Relaxed structures: Fm-3m Au(111) on I4/mmm TaNi2(110)

7 cells of Au(111) on 3 of TaNi2(110), with [12-3] along [3-3-1]; the film is strained by +1.5% and −0.2% in the plane and −0.9% along its normal. The learned potential PET-MAD placed the film on the substrate, for up to three pairs of terminations. DFT then relaxed up to 6 Å on each side of the interface, with the rest of the substrate held and the rest of the film rigid, and the same atoms of each slab alone.

The interface (Au35Ni36Ta18), relaxed in r2SCAN+rVV10:
89
Lattice="-6.65 -3.9033 0 6.65 -3.9033 0 0 0 36" pbc="T T F"
Ni 0 -6.529 6.641
Ni -2.217 -5.184 6.642
Ni 2.216 -5.184 6.642
Ta -4.435 -3.903 6.577
Ta -0.002 -3.903 6.577
Ta 4.431 -3.903 6.577
Ni -2.217 -2.626 6.641
Ni 2.216 -2.626 6.641
Ni -0.001 -1.281 6.642
Ni -4.446 -5.185 8.741
Ni -0.013 -5.185 8.741
Ni 4.421 -5.185 8.741
Ni -4.445 -2.623 8.746
Ni -0.012 -2.623 8.746
Ni 4.421 -2.623 8.746
Ta -2.224 -3.903 8.764
Ta 2.209 -3.903 8.764
Ta 6.643 -3.903 8.764
Ni 0 -6.506 10.968
Ni -2.217 -5.204 10.968
Ni 2.217 -5.204 10.968
Ta -4.433 -3.903 10.968
Ta 0 -3.903 10.968
Ta 4.433 -3.903 10.968
Ni -2.217 -2.602 10.968
Ni 2.217 -2.602 10.968
Ni 0 -1.301 10.968
Ni 0.021 -5.2 13.134
Ni 0.027 -2.596 13.136
Ni -2.191 -6.5 13.181
Ni -4.408 -5.216 13.217
Ta -6.631 -3.907 13.165
Ta -2.215 -3.898 13.187
Ta 2.242 -3.901 13.205
Ni -4.412 -2.598 13.213
Ni -2.189 -1.305 13.188
Ni -0.005 -6.54 15.319
Ta 0.005 -3.882 15.332
Ni -2.208 -5.176 15.418
Ta -4.43 -3.919 15.445
Ta 4.425 -3.893 15.41
Ni -2.242 -2.602 15.44
Ni -0.022 -1.285 15.368
Ni 2.195 -5.187 15.463
Ni 2.212 -2.6 15.535
Ni 0.019 -5.23 17.332
Ni -2.212 -6.471 17.521
Ni 0.09 -2.596 17.461
Ta -0.002 -7.804 17.6
Ta -2.15 -3.872 17.636
Ni -4.443 -2.624 17.57
Ni -2.189 -1.296 17.591
Ni -4.39 -5.188 17.712
Ta 2.229 -3.946 17.683
Au 5.059 -3.641 19.848
Au -1.098 -2.519 19.841
Au 2.93 -5.465 19.908
Au 0.098 -5.162 19.879
Au -5.303 -3.861 19.947
Au -2.739 -5.002 19.991
Au 1.667 -2.736 20.007
Au 1.382 -6.233 22.318
Au -1.452 -5.781 22.331
Au 3.258 -4.002 22.286
Au 0.346 -3.5 22.332
Au -2.469 -2.945 22.272
Au -0.52 -0.733 22.252
Au -4.344 -5.147 22.378
Au -0.226 -6.842 24.654
Au 1.673 -4.612 24.654
Au -1.176 -4.054 24.654
Au -4.027 -3.497 24.654
Au 3.573 -2.381 24.654
Au 0.723 -1.824 24.654
Au -2.127 -1.266 24.654
Au 2.937 -5.734 27.001
Au 0.087 -5.177 27.001
Au -2.763 -4.619 27.001
Au -5.613 -4.061 27.001
Au 4.837 -3.504 27.001
Au 1.987 -2.946 27.001
Au -0.863 -2.389 27.001
Au 1.353 -6.293 29.401
Au -1.497 -5.735 29.401
Au -4.347 -5.178 29.401
Au 3.253 -4.062 29.401
Au 0.403 -3.505 29.401
Au -2.447 -2.947 29.401
Au -0.547 -0.717 29.401

The strained slab of Fm-3m Au(111) alone (Au35), relaxed in r2SCAN+rVV10:
35
Lattice="-6.65 -3.9033 0 6.65 -3.9033 0 0 0 23.04" pbc="T T F"
Au 2.973 -5.671 6.829
Au 0.123 -5.115 6.828
Au -2.727 -4.557 6.829
Au -5.576 -3.999 6.829
Au 4.874 -3.441 6.829
Au 2.022 -2.884 6.829
Au -0.828 -2.327 6.828
Au 1.376 -6.251 9.196
Au -1.474 -5.694 9.196
Au -4.324 -5.136 9.196
Au 3.277 -4.021 9.196
Au 0.426 -3.463 9.197
Au -2.424 -2.905 9.196
Au -0.524 -0.676 9.196
Au -0.216 -6.836 11.524
Au 1.684 -4.606 11.524
Au -1.166 -4.048 11.524
Au -4.015 -3.491 11.524
Au 3.584 -2.376 11.524
Au 0.735 -1.818 11.524
Au -2.115 -1.26 11.524
Au 2.948 -5.728 13.871
Au 0.098 -5.171 13.871
Au -2.752 -4.613 13.871
Au -5.602 -4.056 13.871
Au 4.848 -3.498 13.871
Au 1.998 -2.94 13.871
Au -0.852 -2.383 13.871
Au 1.364 -6.287 16.271
Au -1.486 -5.729 16.271
Au -4.336 -5.172 16.271
Au 3.264 -4.056 16.271
Au 0.414 -3.499 16.271
Au -2.436 -2.941 16.271
Au -0.536 -0.711 16.271
